Relaxed structures from a DFT study of a free-standing (10-10) film of 8 cation layers cut from α (corundum, R-3c) Al2O3; indexed on a 4.8 × 4.8 × 13.0 Å cell, bare

They can include metastable forms, forms that only their symmetry keeps from distorting, and reference structures, such as a clean host or a free molecule. Many lattices were held, and may come from another functional. Learned potentials proposed many of the starting structures, and made any amorphous part.

A film (32 Al and 48 O atoms), relaxed in r2SCAN+rVV10:
80
Lattice="4.7496 0 0 0 12.9631 0 0 0 25.2" pbc="T T F"
O 2.851 2.739 7.01
O 1.91 9.221 7.012
O 1.449 5.802 7.534
O 3.315 12.284 7.534
Al 2.499 1.115 7.639
Al 2.265 7.596 7.639
Al 2.354 4.21 7.811
Al 2.409 10.692 7.812
O 0.756 1.06 7.988
O 4.008 7.541 7.988
O 3.49 5.038 8.923
Al 0.155 6.153 8.894
O 1.275 11.519 8.924
Al 4.609 12.634 8.894
O 3.35 1.211 9.227
O 1.552 3.383 9.24
O 1.415 7.692 9.227
O 3.213 9.865 9.24
Al 0.132 2.266 9.296
Al 4.634 8.747 9.296
O 0.843 1.114 10.517
Al 2.484 4.586 10.486
O 3.922 7.595 10.517
Al 2.281 11.068 10.486
O 3.888 3.197 10.583
O 0.84 5.48 10.558
O 0.877 9.679 10.582
O 3.925 11.961 10.559
Al 2.454 1.933 10.657
Al 2.311 8.415 10.657
O 1.728 3.267 11.803
O 3.038 9.748 11.802
Al 0.026 0.241 11.883
Al 0.08 4.088 11.878
O 3.358 5.409 11.88
Al 4.74 6.722 11.883
Al 4.686 10.57 11.878
O 1.408 11.89 11.88
O 3.155 1.091 12.097
O 1.611 7.572 12.098
O 0.78 5.402 13.103
O 3.986 11.883 13.103
O 0.983 1.083 13.32
Al 2.455 2.404 13.323
Al 2.401 6.252 13.317
O 3.784 7.565 13.32
Al 2.311 8.886 13.323
Al 2.365 12.733 13.318
O 4.103 3.226 13.398
O 0.663 9.708 13.398
Al 0.08 4.56 14.544
Al 4.686 11.041 14.544
O 3.215 1.013 14.642
O 1.513 3.295 14.618
O 1.551 7.495 14.642
O 3.253 9.777 14.618
Al 0.109 1.907 14.714
O 3.219 5.379 14.683
Al 4.657 8.388 14.715
O 1.548 11.86 14.684
Al 2.507 4.227 15.904
Al 2.259 10.708 15.904
O 3.927 3.109 15.961
O 0.976 5.282 15.973
O 0.838 9.59 15.961
O 3.79 11.763 15.974
Al 2.53 0.339 16.307
O 1.115 1.454 16.277
Al 2.236 6.821 16.307
O 3.651 7.936 16.277
O 3.132 5.432 17.213
O 1.634 11.914 17.213
Al 4.73 2.282 17.389
Al 0.036 8.763 17.389
Al 0.126 5.377 17.561
Al 4.641 11.859 17.562
O 3.824 0.69 17.667
O 0.941 7.171 17.667
O 0.481 3.752 18.189
O 4.287 10.234 18.19

A film (32 Al and 48 O atoms), relaxed in r2SCAN+rVV10:
80
Lattice="4.7496 0 0 0 12.9631 0 0 0 25.1" pbc="T T F"
O 2.837 2.743 7.008
O 1.894 9.203 6.993
O 1.431 5.787 7.53
O 3.301 12.283 7.513
Al 2.482 1.119 7.632
Al 2.248 7.577 7.62
Al 2.338 4.206 7.816
Al 2.399 10.682 7.78
O 0.738 1.067 7.97
O 3.992 7.523 7.97
O 3.472 5.028 8.934
Al 0.135 6.142 8.9
O 1.261 11.51 8.886
Al 4.601 12.635 8.861
O 3.333 1.216 9.219
O 1.535 3.384 9.248
O 1.401 7.67 9.21
O 3.204 9.852 9.209
Al 0.111 2.27 9.296
Al 4.62 8.73 9.27
Al 2.272 11.054 10.441
O 0.834 1.111 10.489
Al 2.461 4.572 10.498
O 3.913 7.571 10.496
O 0.872 9.661 10.544
O 3.916 11.949 10.521
O 3.87 3.194 10.604
O 0.821 5.471 10.579
Al 2.299 8.388 10.633
Al 2.438 1.933 10.664
Al 0.013 0.234 11.838
O 1.699 3.264 11.827
O 3.035 9.731 11.771
Al 4.68 10.567 11.824
O 1.4 11.881 11.824
Al 0.051 4.078 11.932
O 3.334 5.389 11.899
Al 4.73 6.697 11.876
O 3.15 1.084 12.078
O 1.607 7.543 12.079
O 3.983 11.863 13.062
O 0.958 1.086 13.241
O 0.734 5.381 13.168
Al 2.363 12.745 13.244
Al 2.381 6.201 13.317
O 3.783 7.551 13.289
Al 2.329 8.863 13.278
O 0.666 9.685 13.331
Al 2.396 2.432 13.379
O 4.044 3.239 13.443
Al 4.722 11.034 14.49
O 3.173 1.037 14.588
Al 0.066 1.875 14.622
O 1.573 7.525 14.602
Al 4.7 8.398 14.614
O 3.278 9.702 14.634
O 1.59 11.818 14.575
O 1.448 3.28 14.719
Al 4.731 4.518 14.679
O 3.158 5.466 14.8
O 0.826 9.668 15.837
Al 2.291 10.737 15.825
O 3.809 11.786 15.879
O 0.955 1.122 16.003
O 3.927 3.123 16.058
O 0.908 5.362 16.06
Al 2.299 6.67 16.092
Al 2.535 0.321 16.223
O 3.843 7.738 16.271
Al 2.31 3.967 16.437
Al 0.14 2.105 17.236
Al 4.635 6.254 17.162
O 1.67 11.875 17.154
O 3.103 5.486 17.328
Al 0.152 8.945 17.313
Al 4.662 11.93 17.468
O 3.834 0.65 17.638
O 1.129 7.464 17.606
O 1.435 3.126 17.715
O 4.262 10.318 18.107

A film (32 Al and 48 O atoms), relaxed in r2SCAN+rVV10:
80
Lattice="4.7496 0 0 0 12.9631 0 0 0 25" pbc="T T F"
O 2.863 2.659 6.989
O 0.957 9.826 7.338
O 3.291 12.329 7.436
O 1.239 5.495 7.492
Al 2.457 1.047 7.621
Al 2.219 4.021 7.792
O 4.019 7.474 7.761
Al 2.241 10.862 7.819
O 0.698 1.112 7.925
Al 2.487 6.703 7.927
Al 0.072 9.001 8.616
O 3.276 5.224 8.832
Al 4.591 12.661 8.845
Al 0.069 6.294 9.012
O 1.461 7.596 9.024
O 3.205 9.845 9.002
O 1.413 11.838 9.048
O 3.308 1.192 9.211
Al 0.074 2.242 9.271
O 1.543 3.307 9.271
O 3.956 7.476 10.296
O 0.931 9.677 10.338
Al 2.39 8.429 10.4
Al 2.31 11.082 10.426
O 0.786 1.143 10.49
O 3.838 3.264 10.488
Al 2.41 4.56 10.496
O 0.792 5.44 10.516
O 3.949 11.925 10.47
Al 2.397 1.934 10.617
O 3.085 9.718 11.623
Al 4.733 10.535 11.667
Al 0.007 0.217 11.811
O 1.686 3.28 11.792
O 3.326 5.396 11.831
Al 4.742 6.741 11.777
O 1.417 11.875 11.8
Al 0.027 4.097 11.877
O 1.641 7.563 11.915
O 3.145 1.101 12.02
O 3.979 11.864 12.979
O 0.733 5.402 13.085
Al 2.348 8.868 13.123
O 0.957 1.09 13.2
Al 2.382 6.224 13.223
O 3.798 7.569 13.169
O 0.688 9.685 13.208
Al 2.367 12.748 13.189
Al 2.391 2.43 13.332
O 4.039 3.247 13.377
Al 4.727 11.031 14.383
O 3.174 1.04 14.529
O 1.582 7.525 14.483
Al 4.715 8.405 14.504
O 3.286 9.701 14.512
O 1.588 11.822 14.51
Al 0.064 1.883 14.574
Al 4.735 4.536 14.599
O 1.443 3.288 14.662
O 3.168 5.488 14.704
O 0.831 9.657 15.729
Al 2.301 10.723 15.729
O 3.816 11.773 15.789
O 0.962 1.127 15.952
O 3.919 3.119 15.998
O 0.913 5.368 15.976
Al 2.306 6.671 15.988
Al 2.533 0.304 16.155
O 3.848 7.741 16.168
Al 2.303 3.964 16.383
Al 4.638 6.262 17.073
O 1.677 11.853 17.075
Al 0.133 2.103 17.181
O 3.106 5.491 17.239
Al 0.156 8.943 17.208
Al 4.667 11.917 17.379
O 1.135 7.47 17.508
O 3.833 0.635 17.563
O 1.417 3.139 17.662
O 4.261 10.306 18.011

A film (32 Al and 48 O atoms), relaxed in r2SCAN+rVV10:
80
Lattice="4.7496 0 0 0 12.9631 0 0 0 25.1" pbc="T T F"
O 2.855 2.645 7.017
O 0.94 9.836 7.407
O 1.239 5.496 7.52
O 3.289 12.316 7.487
Al 2.454 1.035 7.661
Al 2.215 4.015 7.811
O 4.021 7.472 7.781
Al 2.235 10.858 7.884
O 0.695 1.098 7.966
Al 2.489 6.705 7.955
Al 0.065 8.988 8.68
O 3.28 5.218 8.845
Al 4.591 12.652 8.897
Al 0.076 6.287 9.019
O 1.468 7.602 9.053
O 3.198 9.836 9.064
O 1.42 11.843 9.115
O 3.303 1.185 9.249
Al 0.07 2.233 9.304
O 1.537 3.303 9.293
O 3.973 7.502 10.303
Al 2.401 8.452 10.428
O 0.937 9.685 10.404
O 0.777 1.142 10.535
O 3.832 3.258 10.512
Al 2.406 4.55 10.499
O 0.798 5.444 10.525
Al 2.313 11.093 10.496
O 3.953 11.927 10.525
Al 2.393 1.922 10.659
O 3.098 9.729 11.682
Al 4.743 10.54 11.741
O 1.679 3.282 11.821
O 3.334 5.408 11.804
Al 0.005 6.76 11.78
Al 4.742 0.222 11.864
Al 0.018 4.1 11.893
O 1.657 7.575 11.93
O 1.416 11.875 11.876
O 3.124 1.094 12.064
O 3.98 11.865 13.037
O 0.735 5.41 13.082
Al 2.384 6.246 13.144
O 3.826 7.591 13.175
Al 2.385 8.891 13.196
O 0.926 1.09 13.256
O 0.723 9.705 13.3
Al 2.354 12.734 13.271
Al 2.361 2.436 13.371
O 4.026 3.249 13.397
O 1.614 7.519 14.471
Al 4.735 11.055 14.456
O 3.109 1.074 14.553
Al 0.005 1.899 14.61
Al 4.738 4.562 14.605
O 3.162 5.452 14.59
Al 4.748 8.402 14.557
O 3.332 9.704 14.605
O 1.404 3.311 14.72
O 1.607 11.818 14.665
Al 2.408 6.533 15.799
O 3.776 11.873 15.766
O 0.891 9.555 15.911
O 0.878 1.145 15.992
O 3.85 3.122 16.038
O 0.877 5.446 16.018
Al 2.378 10.623 16.013
Al 2.395 0.239 16.109
O 3.86 7.649 16.097
Al 2.229 3.907 16.458
Al 0.03 2.089 17.228
O 3.043 5.468 17.189
Al 4.597 6.246 17.229
O 1.544 11.859 17.187
Al 4.682 8.887 17.271
Al 4.538 11.968 17.36
O 3.717 0.643 17.601
O 3.734 10.298 17.648
O 1.295 3.15 17.728
O 0.639 7.521 18.083

A film (32 Al and 48 O atoms), relaxed in r2SCAN+rVV10:
80
Lattice="4.7496 0 0 0 12.9631 0 0 0 24.9" pbc="T T F"
O 2.863 2.631 6.983
O 0.939 9.837 7.39
O 1.247 5.491 7.48
O 3.298 12.305 7.464
Al 2.465 1.022 7.632
O 4.027 7.468 7.741
Al 2.223 4.006 7.769
O 0.706 1.082 7.943
Al 2.496 6.703 7.918
Al 2.238 10.853 7.864
Al 0.068 8.982 8.664
O 3.287 5.211 8.803
Al 4.6 12.639 8.88
Al 0.084 6.282 8.972
O 1.475 7.597 9.018
O 3.203 9.835 9.042
O 1.433 11.84 9.101
O 3.315 1.17 9.221
Al 0.083 2.22 9.274
O 1.545 3.294 9.252
O 3.981 7.505 10.255
Al 2.405 8.45 10.4
O 0.942 9.684 10.385
O 0.786 1.135 10.516
O 3.839 3.25 10.467
Al 2.414 4.544 10.452
O 0.801 5.435 10.479
Al 2.325 11.081 10.478
O 3.966 11.924 10.523
Al 2.406 1.91 10.623
Al 0.007 6.764 11.733
O 3.107 9.729 11.654
Al 0.005 10.535 11.743
Al 0.009 0.206 11.849
O 1.688 3.277 11.774
Al 0.029 4.107 11.83
O 3.337 5.407 11.753
O 1.658 7.572 11.887
O 1.436 11.87 11.862
O 3.137 1.085 12.042
O 0.735 5.408 13.033
Al 2.383 6.256 13.095
O 3.831 7.589 13.116
O 4.016 11.866 13.068
O 0.951 1.082 13.239
Al 2.395 8.909 13.178
Al 2.377 2.425 13.303
O 4.037 3.242 13.324
O 0.738 9.714 13.27
Al 2.376 12.702 13.25
O 1.629 7.553 14.426
O 3.142 1.088 14.542
Al 0.023 1.927 14.541
Al 4.722 4.568 14.538
O 3.127 5.431 14.537
Al 4.745 8.409 14.494
Al 0.025 11.004 14.523
O 3.323 9.721 14.56
O 1.411 3.266 14.661
O 1.637 11.877 14.698
Al 2.424 6.588 15.754
O 3.891 3.242 15.894
O 0.916 5.429 15.913
O 3.949 7.561 15.938
O 0.789 9.666 15.859
O 3.833 11.859 15.882
Al 2.455 0.219 16.029
O 0.838 1.119 16.036
Al 2.405 10.535 16.171
Al 2.246 4.02 16.306
Al 0.098 12.668 17.037
O 3.072 5.495 17.123
Al 4.641 6.236 17.12
Al 0.003 2.347 17.167
Al 4.616 8.838 17.187
O 1.651 11.976 17.218
O 3.67 0.944 17.528
O 3.237 9.755 17.497
O 1.351 3.274 17.619
O 0.728 7.502 17.917
